Relaxed structures: amorphous As19Ge17Se59S5

A learned potential made each cell by melting and quenching, and DFT then relaxed it at 0 K.

A cell of the glass, with its volume free (As18Ge17S5Se58), relaxed in r2SCAN+rVV10:
98
Lattice="14.2357 0 0 0 14.2357 0 0 0 14.2357" pbc="T T T"
Se 7.901 1.746 0.138
Se 3.571 7.565 0.173
Ge 10.101 7.016 0.341
Ge 11.39 12.275 0.284
Ge 6.098 0.178 0.549
Ge 2.164 10.835 0.563
Se 5.596 6.563 0.725
Se 13.892 2.357 1.003
S 1.18 3.983 1.022
Se 11.432 0.272 1.142
Se 6.224 12.121 1.13
Se 4.139 9.651 1.248
Se 12.286 6.735 1.268
Se 0.327 9.69 1.51
S 2.41 12.887 1.465
As 4.808 4.521 1.84
Se 11.356 10.585 1.94
S 5.04 1.287 2.205
Se 8.942 7.05 2.387
Se 0.452 13.193 2.428
Se 10.448 3.695 2.656
Ge 12.669 2.952 3.002
Se 6.89 4.316 2.988
Ge 1.69 3.893 3.198
As 10.988 6.008 3.179
Se 8.91 13.673 3.226
Ge 6.954 12.302 3.405
As 6.834 1.935 3.454
As 0.085 11.064 3.503
Ge 9.93 11.559 3.589
Se 3.465 5.376 3.656
As 2.538 8.462 3.78
Se 7.977 10.221 3.925
Se 2.194 1.708 3.957
Se 13.895 4.6 4.234
Se 12.424 0.989 4.33
Se 4.867 8.464 4.489
Se 2.211 10.728 4.546
Se 5.072 12.687 4.783
Ge 0.316 1.239 5.313
Se 12.228 9.622 5.541
Se 5.754 2.187 5.582
Se 11.192 11.726 5.605
Se 1.798 7.215 5.815
As 10.389 8.133 6.007
Se 0.814 13.369 6.309
Se 11.988 6.359 6.423
Ge 5.951 14.161 6.434
Se 7.277 6.55 6.495
As 3.923 8.052 6.675
As 9.032 1.599 6.939
Se 8.202 13.578 6.991
Se 0.118 2.612 7.251
Se 5.148 5.983 7.251
Se 6.366 10.043 7.509
Ge 0.994 0.594 8.178
Se 11.013 1.215 8.242
Ge 7.665 8.171 8.221
Se 9.909 8.979 8.178
Se 3.208 1.422 8.283
Se 7.622 2.987 8.342
Se 3.372 11.978 8.399
As 12.355 6.909 8.742
As 4.8 13.899 8.687
As 12.746 12.453 8.864
Se 0.376 6.046 9.09
Ge 4.89 10.404 9.328
Se 10.924 5.118 9.524
Se 13.778 10.408 9.632
Se 3.822 8.418 10.043
Se 14.12 14.055 10.115
Ge 10.194 0.166 10.215
As 13.984 4.091 10.321
S 10.978 12.3 10.274
Se 7.428 7.254 10.376
Se 7.865 0.085 10.634
Se 5.38 2.831 10.615
As 7.767 2.525 10.712
As 2.192 3.569 10.675
Se 6.119 10.8 11.315
As 11.352 8.315 11.545
As 5.68 8.414 11.607
Ge 11.279 5.791 11.768
Se 11.048 1.594 11.927
Ge 14.077 10.558 12.011
Se 1.649 1.733 12.168
Se 3.128 5.175 12.228
Se 2.186 10.654 12.425
Se 13.36 4.883 12.51
Se 13.473 8.37 12.674
As 4.905 3.685 12.816
S 4.744 0.115 13.018
Se 9.532 5.132 13.225
Se 9.771 8.932 13.24
Se 13.351 12.493 13.196
Se 9.36 12.452 13.284
Ge 9.798 0.515 13.644
As 3.416 1.834 13.758

A cell of the glass, with its volume free (As20Ge17S5Se60), relaxed in r2SCAN+rVV10:
102
Lattice="14.3732 0 0 0 14.3732 0 0 0 14.3732" pbc="T T T"
Se 0.984 6.672 0.246
Ge 0.315 13.322 0.167
Se 8.316 9.258 0.307
Se 4.652 7.499 0.378
Se 5.156 2.371 0.584
As 11.344 5.76 0.582
Se 12.07 8.093 0.639
Ge 8.915 11.526 0.747
As 7.153 3.74 0.818
Se 5.96 0.182 1.009
As 3.07 5.777 1.06
Se 11.193 11.977 1.314
Se 0.644 3.436 2.207
As 5.274 8.928 2.171
Se 3.428 11.89 2.225
S 11.284 2.237 2.339
Se 7.283 11.979 2.411
Se 14.197 13.567 2.438
Se 9.885 5.917 2.508
Se 2.95 0.806 2.934
As 2.971 9.575 2.945
Se 14.045 10.261 2.966
Se 7.462 3.177 3.219
Ge 9.789 3.657 3.251
Se 2.612 6.378 3.325
Ge 11.839 11.101 3.428
Se 13.69 4.836 3.556
As 8.373 13.789 3.603
Se 6.309 7.438 3.737
As 1.923 13.114 3.65
As 6.124 0.601 3.868
Ge 1.496 2.291 4.082
As 4.123 4.63 4.102
Ge 12.461 2.881 4.167
Se 10.25 9.636 4.408
Se 14.113 8.551 4.556
Se 4.939 13.003 5.098
Se 13.99 1.341 5.206
Se 11.98 12.7 5.203
Se 3.492 9.739 5.293
Se 10.584 3.466 5.503
As 4.949 6.498 5.507
Se 2.607 3.63 5.692
Se 8.211 12.839 5.799
Ge 10.11 11.46 5.945
Se 6.31 1.931 6.045
Ge 1.288 9.437 6.103
Se 6.981 5.624 6.474
S 11.875 6.77 6.61
S 7.297 8.947 6.804
Ge 5.231 0.061 6.89
Se 0.491 11.565 6.944
Se 2.81 0.201 7.524
Se 13.904 4.035 7.595
Se 0.987 7.7 7.654
As 12.977 8.346 7.858
Se 10.591 0.21 7.982
As 7.435 10.806 8.086
As 6.619 7.312 8.205
Se 9.901 10.798 8.247
Ge 12.133 5.401 8.355
Se 3.862 10.854 8.448
As 1.995 12.295 8.619
Se 4.21 4.647 8.748
S 6.256 13.809 8.77
Se 10.338 4.021 9.025
As 6.335 3.609 9.085
Se 13.855 2.313 9.202
Ge 11.484 1.972 9.299
S 8.492 6.817 9.367
Se 2.929 1.297 9.585
Se 12.52 7.135 9.911
Se 12.543 12.379 10.041
As 10.348 13.424 10.108
Ge 5.06 0.455 10.348
Se 6.956 10.007 10.347
As 7.615 5.17 10.672
Ge 4.855 11.095 10.652
Se 2.024 6.932 10.794
Ge 3.808 5.395 10.935
Se 0.069 9.696 11.027
Se 6.148 2.351 11.223
Se 10.759 1.138 11.38
Se 10.627 9.694 11.539
Se 5.835 6.291 11.81
Se 4.766 13.11 11.937
Se 13.294 4.845 11.992
As 12.605 11.011 12.034
As 1.694 11.254 11.963
Se 3.642 9.829 12.246
As 14.02 1.16 12.265
Se 2.777 3.84 12.465
Ge 1.117 5.57 12.512
Se 9.762 6.19 13.128
Se 8.804 12.851 13.173
Ge 7.391 0.508 13.373
Se 1.712 0.515 13.468
Se 13.213 3.074 13.53
Ge 10.243 8.471 13.544
Se 12.646 14.057 13.578
Se 8.844 2.426 14.237
Se 0.838 11.031 14.193

A cell of the glass, with its volume free (As18Ge17S5Se58), relaxed in r2SCAN+rVV10:
98
Lattice="14.3076 0 0 0 14.3076 0 0 0 14.3076" pbc="T T T"
Se 12.475 12.16 0.041
As 6.661 10.928 0.097
S 5.91 6.693 0.219
Se 12.256 0.155 0.348
Ge 13.949 7.263 0.32
As 10.099 11.495 0.311
Se 3.576 1.433 0.465
Se 6.416 13.231 0.841
S 10.256 9.352 0.888
As 11.005 5.476 0.958
S 11.741 3.304 1.056
Ge 13.943 3.642 1.108
Se 13.919 9.485 1.165
Se 4.558 10.243 1.235
As 7.306 5.206 1.291
Se 3.311 4.722 1.562
Se 14.186 5.775 2.157
Ge 11.877 9.527 2.448
As 2.975 2.52 2.54
Ge 5.062 12.182 2.479
Se 9.664 12.537 2.451
Se 0.553 2.194 2.739
Se 8.323 6.784 2.818
Se 3.15 13.363 3.244
As 6.038 7.402 3.419
Se 2.137 7.739 3.646
Se 12.13 7.654 3.894
As 11.2 11.456 3.917
Se 5.298 5.154 4.116
Se 6.638 11.909 4.271
Se 5.702 1.504 4.735
As 2.308 5.55 4.841
Se 9.524 9.992 4.896
Se 11.688 3.089 5.212
Se 2.771 9.324 5.218
Se 8.987 0.144 5.285
Ge 4.182 14.052 5.277
Se 14.248 5.389 5.631
Se 6.367 8.092 5.714
As 11.175 8.577 5.934
Se 13.007 14.295 5.913
As 13.817 2.321 6.1
Se 14.093 10.966 6.097
Ge 10.943 1.081 6.233
Se 5.258 12.116 6.168
Se 9.934 6.522 6.263
As 5.553 5.921 6.393
As 7.21 1.165 6.613
Se 8.129 3.418 6.664
As 0.904 8.902 6.687
Se 2.437 0.269 6.758
Se 3.133 6.256 6.934
Se 10.869 12.124 7.713
As 0.106 5.792 7.988
Se 12.169 4.634 8.159
Ge 13.113 11.445 8.202
S 10.809 1.562 8.45
S 2.137 9.39 8.544
As 4.001 0.093 8.625
Ge 9.481 6.906 8.562
As 13.448 2.531 8.729
Se 5.011 3.318 8.652
Se 1.223 3.894 8.877
Ge 7.304 3.904 8.851
Se 7.239 9.786 8.867
Se 9.507 9.267 8.996
Se 7.24 6.276 9.07
Se 0.056 13.233 9.124
Se 3.81 12.15 9.301
Ge 10.443 13.797 9.351
Se 8.066 13.767 9.548
Se 12.817 9.505 9.561
Se 11.12 5.813 9.98
As 2.301 1.294 10.104
Ge 0.736 9.062 10.252
Ge 1.762 12.337 10.521
Ge 4.332 2.527 10.8
Se 8.513 3.295 10.757
Se 0.816 6.851 11.179
Ge 6.669 9.452 11.204
Ge 7.833 1.089 11.278
Se 11.492 13.067 11.305
Se 4.912 7.881 11.489
Se 11.884 2.747 11.674
Se 5.551 0.779 11.839
Se 1.481 10.5 11.973
Se 2.107 14.158 11.994
Se 3.971 4.487 12.052
Se 6.057 11.523 12.168
Se 8.374 8.284 12.329
As 6.697 6.491 12.421
Ge 11.225 0.79 12.575
Se 0.524 3.398 13.23
Se 8.913 0.671 13.311
Se 12.141 6.443 13.341
Se 1.656 7.321 13.308
Ge 2.823 3.518 13.893
Se 9.069 4.879 13.927

A cell of the glass, with its volume free (As20Ge17S5Se60), relaxed in r2SCAN+rVV10:
102
Lattice="14.4605 0 0 0 14.4605 0 0 0 14.4605" pbc="T T T"
As 4.722 1.856 0.13
Se 6.459 3.589 0.169
Se 9.115 9.958 0.304
Se 9.285 5.339 0.362
Se 7.618 13.979 0.913
Se 12.741 8.726 1.054
Se 3.93 8.411 1.283
Se 1.575 8.587 1.5
Ge 5.985 12.329 1.495
Ge 2.241 13.945 1.727
Se 11.334 13.373 2.14
Se 11.344 2.761 2.153
Se 3.298 4.752 2.213
S 1.858 1.605 2.293
As 13.436 0.044 2.464
As 3.958 2.489 2.469
As 10.257 4.868 2.54
Se 0.511 12.68 2.782
Se 4.238 13.245 2.842
Se 6.929 10.716 2.959
Se 12.282 9.847 3.14
Se 8.172 4.078 3.486
As 4.712 7.818 3.534
As 1.647 9.662 3.628
Se 0.008 4.247 3.696
Ge 12.584 2.911 4.177
Se 7.541 0.176 4.292
As 4.955 10.173 4.262
As 13.952 8.637 4.405
Se 2.649 7.697 4.711
Se 13.085 0.66 4.759
Se 10.148 10.941 5.228
Se 9.356 0.866 5.543
Ge 9.206 3.246 5.45
Se 8.869 7.384 5.546
As 5.631 1.161 5.66
Se 3.331 4.532 5.685
Se 11.389 4.069 5.887
Ge 1.017 4.211 5.863
S 4.469 13.697 5.974
Se 13.745 10.235 6.221
Se 6.048 9.393 6.257
As 10.626 8.884 6.45
Se 2.608 11.376 6.747
Ge 3.494 2.477 7.093
Se 14.35 5.894 7.132
Se 0.957 2.308 7.23
Se 7.831 3.957 7.272
As 1.246 9.454 7.403
As 9.58 12.007 7.362
Ge 8.544 6.189 7.548
Se 6.662 0.969 7.837
Ge 4.607 10.546 7.771
As 4.717 14.042 8.213
Se 12.552 14.358 8.283
Se 9.584 9.821 8.413
Se 11.715 12.159 8.527
Se 10.633 6.554 8.702
Se 6.06 12.11 8.802
As 3.046 5.558 8.918
Se 6.713 6.894 8.924
Se 4.155 3.477 9.235
As 0.619 4.846 9.207
Se 3.935 8.911 9.381
Se 0.254 10.333 9.424
Se 9.462 0.696 9.543
As 1.014 13.319 9.788
Se 12.125 2.89 10.242
As 11.709 0.544 10.449
Se 14.281 6.869 10.396
Ge 2.347 10.218 10.577
Se 1.563 1.09 10.764
Se 3.086 12.449 10.755
Ge 7.784 7.484 10.93
Se 10.055 6.758 10.97
Se 3.553 6.189 11.215
S 7.475 9.681 11.192
Se 8.581 3.885 11.312
Ge 8.528 1.462 11.555
Se 13.983 12.73 11.608
Se 6.308 0.643 11.831
S 8.8 12.622 11.914
As 13.778 3.273 12.001
Ge 1.511 7.061 12.007
Se 11.418 10.02 11.978
As 6.288 4.32 12.367
Ge 9.125 10.473 12.46
Ge 0.666 0.066 12.701
Se 1.857 9.322 12.712
Se 6.759 6.631 12.899
Ge 7.08 13.252 13.186
Ge 10.135 3.719 13.267
Se 12.266 4.715 13.25
S 9.876 1.467 13.385
Se 3.02 2.953 13.37
Se 13.603 1.561 13.721
Se 5.514 11.556 13.731
Se 2.49 13.497 13.879
Se 0.976 5.801 13.962
As 3.301 5.162 14.287
Ge 11.455 10.339 14.342
Se 11.862 12.69 14.418

A cell of the glass, with its volume free (As18Ge17S5Se58), relaxed in r2SCAN+rVV10:
98
Lattice="14.5139 0 0 0 14.5139 0 0 0 14.5139" pbc="T T T"
Se 11.592 0.154 0.107
Se 7.986 1.781 0.096
Se 2.686 11.759 0.072
Se 8.857 5.518 0.297
As 0.897 13.413 0.277
Ge 10.289 2.103 0.514
As 6.866 8.721 0.782
Se 5.776 13.683 0.768
Se 3.246 4.632 1.086
Ge 13.831 10.462 1.055
Se 2.404 0.445 1.318
S 0.798 8.842 1.54
Se 13.167 5.833 1.587
Se 8.41 10.343 1.568
Se 4.846 9.553 1.836
Se 11.951 9.319 1.92
As 3.726 13.002 1.855
As 5.201 3.658 2.149
Ge 7.739 6.676 2.058
Se 9.398 13.558 2.231
Se 14.256 12.466 2.272
Ge 7.111 13.803 2.696
Se 0.18 2.667 2.779
Se 10.559 2.79 2.767
As 13.696 7.821 2.814
Ge 2.12 3.996 3.065
S 9.577 7.216 3.268
Se 6.157 5.533 3.397
As 13.535 4.597 3.667
Ge 8.952 9.322 3.66
As 9.69 0.841 3.937
Se 7.256 1.27 4.011
As 5.484 10.304 4.008
As 1.973 11.186 3.992
Se 3.983 2.983 4.153
Se 1.105 5.706 4.359
Se 6.21 12.535 4.511
Se 6.982 8.797 4.943
Se 10.449 10.665 4.864
Se 12.961 0.143 5.099
S 1.998 13.17 5.114
Se 3.648 9.997 5.419
Se 0.742 9.762 5.535
Se 10.8 2.922 6.065
Se 13.474 11.159 6.101
Se 1.503 2.132 6.221
Ge 0.049 13.277 6.2
Se 14.107 3.31 6.827
Se 7.187 3.506 6.83
As 9.105 11.043 6.884
As 12.493 1.48 7.041
S 6.391 6.762 7.273
Se 8.492 0.107 7.713
Ge 9.102 2.413 7.673
Se 9.442 8.852 7.848
Se 11.033 11.983 7.991
Se 1.472 6.04 8.236
Ge 1.93 1.156 8.351
Se 5.815 10.336 8.489
Se 0.472 13.741 8.49
Ge 7.215 8.416 8.56
Se 4.237 0.677 8.668
As 6.873 5.05 8.672
As 11.331 4.918 9.049
Se 12.986 8.106 9.026
As 10.397 14.047 9.06
Se 4.604 4.509 9.252
Se 10.055 2.945 9.761
Se 1.345 2.835 9.905
Ge 14.479 6.444 9.856
Se 9.747 6.364 10.169
As 7.153 12.968 10.494
Ge 11.373 8.015 10.746
Se 13 4.721 10.753
Se 6.909 7.788 10.823
Ge 5.592 9.782 10.817
As 3.096 7.222 10.888
Ge 4.169 0.773 11.05
Se 13.031 0.526 11.106
Se 10.516 10.168 11.127
Se 9.398 13.484 11.201
Ge 0.742 1.256 11.544
Ge 5.076 4.385 11.562
Se 3.399 9.54 11.614
Se 6.385 0.379 11.694
Se 2.269 13.943 11.697
Se 7.42 4.11 11.816
Se 0.948 7.099 11.937
Se 6.518 11.431 12.239
Se 3.881 2.6 12.579
Se 4.364 6.272 12.798
Se 12.004 7.546 12.994
Ge 12.722 1.646 13.169
Se 13.492 11.006 13.297
As 11.309 9.818 13.395
S 0.352 2.23 13.527
Se 11.353 3.573 13.488
As 7.107 4 14.181

A cell of the glass, with its volume free (As20Ge17S5Se60), relaxed in r2SCAN+rVV10:
102
Lattice="14.414 0 0 0 14.414 0 0 0 14.414" pbc="T T T"
Ge 3.223 2.499 0.137
Se 5.947 5.917 0.268
Se 11.982 11.54 0.495
Se 6.951 1.227 0.766
Se 3.302 0.19 0.901
Se 0.195 4.389 1.139
Ge 9.721 11.956 1.14
Se 2.944 7.554 1.343
Ge 12.223 13.757 1.38
Se 10.686 7.345 1.527
S 3.854 3.998 1.702
Se 10.206 3.402 1.855
Se 1.579 11.433 1.963
Se 9.957 14.112 2.046
Ge 2.145 5.415 2.116
Se 13.987 7.968 2.201
As 5.256 0.487 2.316
As 7.214 5.744 2.342
S 5.394 10.986 2.436
As 7.051 9.384 2.454
Ge 1.615 9.127 2.606
As 6.719 12.776 2.634
As 14.294 1.742 2.669
As 11.889 9.001 2.84
Ge 10.911 5.434 2.906
Se 9.093 10.564 2.991
Se 6.612 3.516 3.113
Se 13.582 13.907 3.296
Se 13.134 5.146 3.686
Ge 8.85 3.3 3.839
Se 1.954 1.76 3.856
As 5.58 6.836 3.885
As 12.659 2.824 4.287
Se 1.95 5.657 4.49
Se 7.073 8.534 4.706
Se 2.763 9.047 4.704
S 3.497 12.967 4.691
Se 9.489 5.38 4.813
Se 7.236 12.586 5.02
Se 9.037 1.4 5.216
Se 11.423 8.307 5.17
Ge 1.551 3.478 5.425
As 5.239 5.006 5.589
As 13.773 8.503 5.733
Ge 2.6 11.192 5.716
S 5.19 1.268 5.767
Se 0.388 11.974 5.779
Ge 5.276 13.441 5.954
Se 13.863 2.863 6.338
As 11.634 11.455 6.461
Ge 7.154 1.952 6.622
Se 7.137 4.306 6.972
S 4.517 6.604 7.029
As 11.972 5.388 7.217
Se 3.013 3.234 7.276
As 13.754 10.467 7.334
Se 13.983 6.76 7.396
Se 11.679 13.634 7.483
Se 3.929 10.552 7.579
Se 10.187 10.196 7.939
Se 10.194 6.806 8.109
Se 4.93 12.605 8.166
As 3.174 5.376 8.381
Se 7.628 0.557 8.491
Se 7.199 8.934 8.646
Se 9.223 11.943 9.252
Se 0.818 13.687 9.304
Se 12.458 4.366 9.376
Ge 12.884 13.564 9.535
Se 3.951 0.915 9.741
Se 1.214 8.254 9.735
Se 4.862 4.406 9.853
Ge 10.996 6.05 10.203
Se 6.272 7.405 10.157
As 6.24 1.316 10.371
As 7.727 10.474 10.42
Se 12.017 1.087 10.64
As 1.111 6.039 10.756
As 3.312 2.922 10.942
Se 12.752 11.67 10.936
As 0.8 11.822 10.893
Se 12.247 7.705 11.4
Se 9.472 9.094 11.475
Se 4.088 10.362 11.455
Se 9.295 5.116 11.585
Se 6.26 13.626 11.557
Ge 8.104 7.173 11.724
Ge 2.406 8.712 11.715
Se 2.979 6.487 12.264
Se 13.772 6.316 12.464
As 11.182 14.252 12.5
Se 9.289 1.342 12.713
Se 4.834 2.8 12.82
Se 1.49 13.178 12.794
Se 0.743 9.538 13.214
Ge 7.655 14.176 13.399
Se 1.181 3.298 13.649
Se 8.233 11.87 13.722
Se 4.413 10.679 13.772
Se 7.305 7.695 13.902
Se 12.786 0.837 14.053
Ge 2.107 11.281 14.065
